Relaxed surfaces of HfNi15H16Cu14 (P4)

Miller indices refer to the conventional cell with roughly a = 5.8 Å, c = 11.0 Å. A slab's termination, or an adsorbate's site, needn't be the most stable one. Unless it was free, the lattice is the bulk crystal's, which may come from another functional.

A (001) slab with H added as an adsorbate (14 Cu, 17 H, 1 Hf and 15 Ni atoms), relaxed in RPBE with the first 30 atoms held:
47
Lattice="5.919 0 0 0 5.919 0 0 0 24.6154" pbc="T T F"
H 1.825 1.17 5.752
H 4.749 1.825 5.752
H 1.17 4.094 5.752
H 4.094 4.749 5.752
Hf 0 0 6.381
Ni 3.441 1.197 6.562
Ni 1.197 2.478 6.562
H 2.959 2.959 6.611
Ni 4.722 3.441 6.562
Ni 2.478 4.722 6.562
H 3.561 1.155 8.322
H 1.155 2.358 8.322
H 4.764 3.561 8.322
H 2.358 4.764 8.322
Ni 1.755 0.579 8.434
Ni 5.34 1.755 8.434
Ni 0.579 4.164 8.434
Ni 4.164 5.34 8.434
H 0 0 8.535
Ni 2.959 2.959 8.512
Cu 3.549 1.213 10.325
Cu 1.213 2.37 10.325
Cu 4.706 3.549 10.325
Cu 2.37 4.706 10.325
Cu 0 0 10.377
Cu 1.791 0.593 12.085
Cu 5.326 1.791 12.085
Ni 2.959 2.959 12.126
Cu 0.593 4.128 12.085
Cu 4.128 5.326 12.085
H 2.96 2.96 13.825
Cu 0 0 13.852
Cu 3.572 1.154 13.874
Cu 1.154 2.347 13.874
Cu 4.765 3.572 13.874
Cu 2.347 4.765 13.874
Ni 1.769 0.562 15.675
Ni 5.357 1.768 15.676
Ni 2.96 2.96 15.749
Ni 0.562 4.151 15.674
Ni 4.151 5.357 15.675
H 3.592 1.108 15.9
H 1.107 2.327 15.9
H 4.811 3.592 15.901
H 2.327 4.812 15.9
H 0 5.918 15.98
H 2.959 2.96 17.223

A (001) slab (14 Cu, 16 H, 1 Hf and 15 Ni atoms), relaxed in RPBE with the first 26 atoms held:
46
Lattice="5.919 0 0 0 5.919 0 0 0 24.6154" pbc="T T F"
H 0 0 6.152
H 3.581 1.164 6.166
H 1.164 2.338 6.166
H 4.755 3.581 6.166
H 2.338 4.755 6.166
Ni 1.769 0.573 6.444
Ni 5.346 1.769 6.444
Ni 0.573 4.149 6.444
Ni 4.149 5.346 6.444
Ni 2.959 2.959 6.485
Cu 3.576 1.145 8.243
Cu 1.145 2.343 8.243
Cu 4.774 3.576 8.243
Cu 2.343 4.774 8.243
Cu 0 0 8.26
H 2.959 2.959 8.259
Cu 1.791 0.593 10.031
Cu 5.326 1.791 10.031
Ni 2.959 2.959 9.99
Cu 0.593 4.128 10.031
Cu 4.128 5.326 10.031
Cu 0 0 11.739
Cu 3.549 1.213 11.79
Cu 1.213 2.37 11.79
Cu 4.706 3.549 11.79
Cu 2.37 4.706 11.79
H 0 0 13.583
Ni 2.959 2.96 13.602
Ni 1.755 0.579 13.683
Ni 5.339 1.757 13.68
Ni 0.58 4.162 13.68
Ni 4.164 5.34 13.683
H 3.572 1.162 13.801
H 1.165 2.355 13.8
H 4.753 3.562 13.799
H 2.347 4.757 13.801
H 2.959 2.959 15.537
Ni 3.439 1.199 15.557
Ni 1.198 2.478 15.556
Ni 4.721 3.441 15.555
Ni 2.48 4.72 15.557
Hf 0 -0.001 15.736
H 1.823 1.168 16.364
H 4.751 1.817 16.367
H 1.169 4.103 16.369
H 4.095 4.75 16.364
